Relaxed surfaces of CuAgGe2Li4 (I-42d)

Miller indices refer to the conventional cell with roughly a = 6.0 Å, c = 12.1 Å. A slab's termination, or an adsorbate's site, needn't be the most stable one. Unless it was free, the lattice is the bulk crystal's, which may come from another functional.

A (112) slab (6 Ag, 6 Cu, 12 Ge and 24 Li atoms), relaxed in r2SCAN+rVV10 with the first 16 atoms held:
48
Lattice="7.3823 0 0 0 8.5778 0 0 0 24.1297" pbc="T T F"
Li 4.749 4.289 10.691
Li 1.057 6.433 10.691
Li 4.94 0 10.827
Li 1.249 2.144 10.827
Ge 6.13 2.254 11.543
Ge 2.439 8.468 11.543
Ge 2.312 4.398 11.721
Ge 6.003 6.324 11.721
Ag 7.289 0 12.505
Ag 3.598 2.144 12.505
Cu 7.289 4.289 12.505
Cu 3.598 6.433 12.505
Li 4.865 4.365 13.316
Li 1.174 6.358 13.316
Li 1.086 2.22 13.439
Li 4.777 8.502 13.439
Li 7.219 0.015 7.156
Li 3.528 2.129 7.156
Li 0.042 4.302 7.196
Li 3.733 6.42 7.196
Ge 4.946 4.155 8.171
Ge 1.255 6.567 8.171
Ge 4.788 0.095 8.305
Ge 1.097 2.049 8.305
Cu 2.395 0.026 8.872
Cu 6.086 2.118 8.872
Ag 2.404 4.292 8.851
Ag 6.095 6.43 8.851
Li 7.357 0.056 9.812
Li 3.666 2.089 9.812
Li 7.273 4.218 9.908
Li 3.582 6.504 9.908
Li 2.26 0.034 14.273
Li 5.951 2.11 14.273
Li 2.42 4.267 14.345
Li 6.111 6.455 14.345
Ge 7.312 4.173 15.222
Ge 3.621 6.549 15.222
Ge 7.187 0.087 15.527
Ge 3.496 2.057 15.527
Cu 4.777 0.037 15.782
Cu 1.085 2.108 15.782
Ag 4.785 4.297 15.828
Ag 1.094 6.425 15.828
Li 2.327 0.028 16.876
Li 6.018 2.116 16.876
Li 2.251 4.176 16.885
Li 5.943 6.546 16.885

A (112) slab (6 Ag, 6 Cu, 12 Ge and 24 Li atoms), relaxed in r2SCAN+rVV10 with the first 20 atoms held:
48
Lattice="7.3823 0 0 0 8.5778 0 0 0 24.8725" pbc="T T F"
Li 4.958 0.076 10.568
Li 1.267 2.069 10.568
Li 4.87 4.213 10.691
Li 1.179 6.509 10.691
Li 2.35 4.289 11.434
Li 6.041 6.433 11.434
Li 2.541 0 11.57
Li 6.232 2.144 11.57
Ge 3.732 2.254 12.286
Ge 0.04 8.468 12.286
Ge 7.296 4.398 12.464
Ge 3.604 6.324 12.464
Ag 4.891 0 13.247
Ag 1.199 2.144 13.247
Cu 4.891 4.289 13.247
Cu 1.199 6.433 13.247
Li 2.466 4.365 14.058
Li 6.157 6.358 14.058
Li 6.069 2.22 14.182
Li 2.378 8.502 14.182
Li 3.664 2.149 7.431
Li 0.882 2.141 7.883
Li 1.398 6.423 7.928
Li 4.947 8.364 7.897
Li 5.114 4.498 7.969
Ge 2.568 4.104 8.845
Ge 2.428 0.158 8.943
Ge 5.957 2.05 8.957
Ge 6.311 6.555 8.989
Cu 0.003 0.036 9.616
Ag 0.015 4.268 9.638
Ag 3.697 6.43 9.615
Cu 3.678 2.126 9.888
Li 7.252 0.065 15.008
Li 3.543 2.125 14.976
Li 0.056 4.243 15.094
Li 3.706 6.468 15.318
Ge 4.941 4.153 15.885
Ge 1.193 6.555 15.861
Ge 4.814 0.128 16.177
Ge 1.135 2.061 16.35
Cu 2.407 0.002 16.522
Cu 6.101 2.121 16.515
Ag 2.427 4.352 16.585
Ag 6.053 6.43 16.564
Li 7.3 0.034 17.625
Li 3.662 2.121 17.605
Li 7.237 4.181 17.643

A (110) slab (6 Ag, 6 Cu, 12 Ge and 24 Li atoms), relaxed in r2SCAN+rVV10:
48
Lattice="7.3823 0 0 -2.3989 6.9817 0 0 0 25.3411" pbc="T T F"
Li 6.099 1.118 7.12
Li 1.467 1.597 7.141
Li 3.82 5.229 7.235
Ge -1.084 5.95 7.183
Li 1.154 4.354 7.323
Ge 3.813 2.684 7.449
Ag 3.627 0.079 7.501
Cu 6.004 3.65 7.62
Ge 0.115 2.668 9.258
Ag 4.983 6.969 9.311
Cu 2.466 3.478 9.389
Li 5.057 1.67 9.49
Li -0.043 5.259 9.525
Ge 2.483 5.983 9.536
Li 2.464 0.935 9.628
Li 4.815 4.335 9.582
Ge 3.64 2.529 11.475
Li 1.344 4.396 11.495
Li 6.136 0.778 11.645
Li 1.136 1.816 11.63
Ag -1.182 3.468 11.623
Cu 1.305 6.959 11.626
Li 3.814 5.167 11.692
Ge -1.143 6.204 11.684
Li 0.123 5.167 13.649
Li 2.445 0.778 13.697
Li 4.827 1.816 13.711
Ag 2.509 3.468 13.718
Ge 2.548 6.204 13.657
Cu -2.386 6.959 13.715
Li 5.035 4.396 13.846
Ge -0.051 2.529 13.866
Li 6.155 0.935 15.713
Li 1.124 4.335 15.759
Li 3.648 5.259 15.816
Ge -1.208 5.983 15.805
Li 1.366 1.67 15.851
Cu 6.157 3.478 15.952
Ag 1.292 6.969 16.03
Ge 3.806 2.668 16.083
Cu 2.313 3.65 17.721
Ag 7.318 0.079 17.84
Ge 0.122 2.684 17.892
Li 4.846 4.354 18.018
Li 0.129 5.229 18.106
Li 2.407 1.118 18.221
Li 5.158 1.597 18.2
Ge 2.607 5.95 18.158

A (102) slab (10 Ag, 10 Cu, 20 Ge and 40 Li atoms), relaxed in r2SCAN+rVV10:
80
Lattice="6.0654 0 0 0 17.0754 0 0 0 23.1552" pbc="T T F"
Li 0.178 14.826 6.989
Li 0.203 10.583 7.093
Li 0.15 2.269 7.155
Ge 1.66 4.425 7.214
Li 4.403 4.431 7.18
Li 0.187 6.512 7.308
Ge 1.756 8.561 7.327
Li 4.573 17.073 7.32
Ge 1.422 0.002 7.391
Ag 2.872 2.152 7.444
Li 4.375 8.56 7.357
Li 4.43 12.725 7.374
Ge 1.58 12.69 7.473
Ag 2.873 14.94 7.455
Cu 2.822 6.457 7.628
Cu 2.834 10.664 7.648
Ge 4.606 10.756 9.284
Ge 4.736 14.925 9.296
Ge 4.611 2.026 9.432
Li 3.089 4.197 9.425
Ag 0.017 4.269 9.36
Ge 4.448 6.417 9.428
Ag 0.038 8.523 9.401
Cu 6.055 12.819 9.41
Li 3.08 17 9.435
Li 1.376 14.938 9.51
Cu 6.064 17.06 9.455
Li 1.453 2.054 9.565
Li 3.042 8.613 9.601
Li 1.408 10.762 9.578
Li 3.067 12.841 9.598
Li 1.57 6.372 9.673
Ge 1.478 0.081 11.46
Li 4.583 0.09 11.524
Cu 3.079 2.121 11.508
Li 6.005 6.287 11.545
Ag 3.081 14.922 11.539
Li 6.005 2.21 11.61
Ge 1.636 4.249 11.578
Li 4.488 4.249 11.578
Cu 3.079 6.377 11.647
Li 4.583 8.408 11.631
Li 5.967 10.561 11.56
Ag 3.081 10.651 11.616
Ge 1.327 12.787 11.578
Li 4.686 12.787 11.578
Li 5.967 15.012 11.595
Ge 1.478 8.416 11.695
Li 1.57 2.126 13.482
Li 1.453 6.443 13.59
Li 1.376 10.635 13.645
Li 3.067 12.732 13.558
Li 1.408 14.811 13.577
Li 3.042 16.961 13.554
Ge 4.448 2.081 13.727
Li 3.089 4.3 13.73
Ge 4.611 6.471 13.723
Cu 6.064 8.513 13.7
Li 3.08 8.573 13.721
Cu 6.055 12.755 13.745
Ag 0.017 4.229 13.796
Ag 0.038 17.05 13.755
Ge 4.736 10.648 13.859
Ge 4.606 14.818 13.871
Cu 2.822 2.041 15.527
Cu 2.834 14.909 15.507
Ag 2.872 6.346 15.711
Ag 2.873 10.633 15.7
Ge 1.58 12.883 15.682
Li 0.187 1.986 15.847
Ge 1.422 8.495 15.764
Li 4.573 8.5 15.836
Li 4.43 12.848 15.781
Ge 1.756 17.013 15.828
Li 4.375 17.013 15.799
Ge 1.66 4.073 15.942
Li 4.403 4.067 15.975
Li 0.15 6.228 16
Li 0.203 14.99 16.062
Li 0.178 10.747 16.166

A (101) slab (8 Ag, 8 Cu, 16 Ge and 32 Li atoms), relaxed in r2SCAN+rVV10:
64
Lattice="6.0654 0 0 0 13.4612 0 0 0 25.2296" pbc="T T F"
Li 4.559 10.508 7.116
Li 0.157 7.793 7.425
Ge 1.279 10.133 7.456
Li 3.191 1.542 7.711
Ag 2.881 8.163 7.978
Ag 6.036 1.151 8.212
Li 1.683 12.599 8.532
Ge 1.597 5.967 8.616
Li 4.437 5.966 8.552
Ge 4.406 12.734 8.716
Li 0.179 3.86 8.924
Li 3.102 10.606 9.322
Cu 6.006 10.881 9.316
Cu 2.895 4.064 9.44
Ge 4.797 8.66 9.662
Ge 1.746 1.966 9.879
Li 1.349 8.721 9.935
Li 4.433 2.004 10.09
Cu 6.053 6.667 10.467
Li 3.062 6.766 10.616
Li 0.041 0.021 10.697
Cu 3.001 13.422 10.684
Ge 4.625 4.695 11.014
Li 1.409 4.786 11.216
Ge 1.525 11.472 11.176
Li 4.503 11.522 11.27
Ag 3.038 9.353 11.899
Li 6.001 9.459 11.914
Ag 0.053 2.624 11.989
Li 2.971 2.783 12.005
Ge 1.35 7.319 12.55
Li 4.677 7.315 12.529
Li 1.644 0.629 12.701
Ge 4.382 0.626 12.68
Li 6.004 5.161 13.225
Ag 3.085 5.32 13.241
Li 2.968 11.946 13.316
Ag 0.005 12.052 13.331
Li 4.442 3.158 14.014
Li 1.47 9.883 13.959
Ge 4.558 9.934 14.053
Ge 1.592 3.25 14.215
Li 3.074 7.923 14.533
Cu 6.034 7.983 14.545
Li 0.029 1.179 14.613
Cu 3.02 1.277 14.762
Li 1.401 5.94 15.14
Li 4.382 12.684 15.295
Ge 4.778 5.978 15.351
Ge 1.765 12.745 15.567
Cu 5.928 3.88 15.789
Cu 2.973 10.525 15.913
Li 0.07 10.799 15.908
Li 3.212 4.085 16.306
Ge 1.374 8.672 16.514
Ge 4.63 1.978 16.613
Li 1.405 1.979 16.678
Li 4.716 8.807 16.698
Ag 3.003 6.793 17.018
Ag 5.914 13.242 17.252
Li 0.159 6.403 17.519
Li 3.189 0.151 17.805
Ge 4.312 11.272 17.774
Li 1.526 10.897 18.113
